Relaxed crystal structures

HfHg (P-3m1), relaxed in r2SCAN:
{"group": "P-3m1", "cell": {"a": 3.244, "c": 9.714}, "sites": [["Hf", "2d", "1/3", "2/3", 0.6224], ["Hg", "2d", "1/3", "2/3", 0.1274]]}

HfHg (P4/mmm), relaxed in r2SCAN:
{"group": "P4/mmm", "cell": {"a": 3.287, "c": 16.077}, "sites": [["Hg", "1a", 0, 0, 0], ["Hf", "2h", 0.5, 0.5, 0.1213], ["Hf", "2g", 0, 0, 0.2472], ["Hg", "2h", 0.5, 0.5, 0.3712], ["Hg", "1b", 0, 0, 0.5]]}

HfCd (P-3m1), relaxed in r2SCAN:
{"group": "P-3m1", "cell": {"a": 3.191, "c": 9.964}, "sites": [["Hf", "2d", "1/3", "2/3", 0.621], ["Cd", "2d", "1/3", "2/3", 0.1233]]}

HfBi (P4/nmm), relaxed in r2SCAN:
{"group": "P4/nmm", "origin": 2, "cell": {"a": 3.238, "c": 10.811}, "sites": [["Hf", "2c", 0.25, 0.25, 0.5976], ["Bi", "2c", 0.25, 0.25, 0.1863]]}

HfPb (P4/nmm), relaxed in PBEsol:
{"group": "P4/nmm", "origin": 2, "cell": {"a": 3.219, "c": 9.79}, "sites": [["Hf", "2c", 0.25, 0.25, 0.6024], ["Pb", "2c", 0.25, 0.25, 0.153]]}

HfCd (P4/nmm), relaxed in r2SCAN:
{"group": "P4/nmm", "origin": 2, "cell": {"a": 3.065, "c": 27.311}, "sites": [["Cd", "2c", 0.25, 0.25, 0.0406], ["Cd", "2c", 0.25, 0.25, 0.8784], ["Hf", "2c", 0.25, 0.25, 0.2073], ["Hf", "2c", 0.25, 0.25, 0.7133], ["Cd", "2c", 0.25, 0.25, 0.3736], ["Hf", "2c", 0.25, 0.25, 0.5393]]}

HfHg (P4/nmm), relaxed in r2SCAN:
{"group": "P4/nmm", "origin": 2, "cell": {"a": 3.295, "c": 24.223}, "sites": [["Hg", "2c", 0.25, 0.25, 0.0438], ["Hg", "2c", 0.25, 0.25, 0.8681], ["Hf", "2c", 0.25, 0.25, 0.2148], ["Hf", "2c", 0.25, 0.25, 0.7024], ["Hg", "2c", 0.25, 0.25, 0.3784], ["Hf", "2c", 0.25, 0.25, 0.5413]]}

HfHg (P21/m), relaxed in r2SCAN:
{"group": "P2_1/m", "cell": {"a": 3.276, "b": 3.279, "c": 24.899, "beta": 87.98}, "sites": [["Hg", "2e", 0.6314, 0.25, 0.0457], ["Hg", "2e", 0.1407, 0.25, 0.8612], ["Hf", "2e", 0.3246, 0.25, 0.2197], ["Hf", "2e", 0.1968, 0.25, 0.699], ["Hg", "2e", 0.2819, 0.25, 0.3805], ["Hf", "2e", 0.2393, 0.25, 0.5405]]}

Hf8Cd8O (Pmm2), no spin, relaxed in r2SCAN:
{"group": "Pmm2", "cell": {"a": 6.24, "b": 6.292, "c": 9.107}, "sites": [["O", "1a", 0, 0, 0.7595], ["Hf", "2e", 0.2473, 0, 0.6195], ["Hf", "2f", 0.2527, 0.5, 0.6112], ["Hf", "2g", 0, 0.2509, 0.381], ["Hf", "2h", 0.5, 0.251, 0.3782], ["Cd", "2g", 0, 0.2805, 0.9064], ["Cd", "2h", 0.5, 0.2492, 0.8774], ["Cd", "2e", 0.2528, 0, 0.124], ["Cd", "2f", 0.2621, 0.5, 0.1317]]}

HfCd (P4/mmm), relaxed in r2SCAN:
{"group": "P4/mmm", "cell": {"a": 3.058, "c": 18.27}, "sites": [["Cd", "1a", 0, 0, 0], ["Hf", "2h", 0.5, 0.5, 0.1305], ["Hf", "2g", 0, 0, 0.2494], ["Cd", "2h", 0.5, 0.5, 0.3783], ["Cd", "1b", 0, 0, 0.5]]}

HfCd (P4mm), relaxed in r2SCAN:
{"group": "P4mm", "cell": {"a": 3.065, "c": 27.228}, "sites": [["Cd", "1a", 0, 0, 0], ["Hf", "1b", 0.5, 0.5, 0.0867], ["Hf", "1a", 0, 0, 0.1661], ["Cd", "1b", 0.5, 0.5, 0.2527], ["Cd", "1a", 0, 0, 0.3345], ["Hf", "1b", 0.5, 0.5, 0.4209], ["Hf", "1a", 0, 0, 0.501], ["Cd", "1b", 0.5, 0.5, 0.5865], ["Cd", "1a", 0, 0, 0.6672], ["Cd", "1b", 0.5, 0.5, 0.748], ["Hf", "1a", 0, 0, 0.8337], ["Hf", "1b", 0.5, 0.5, 0.9135]]}
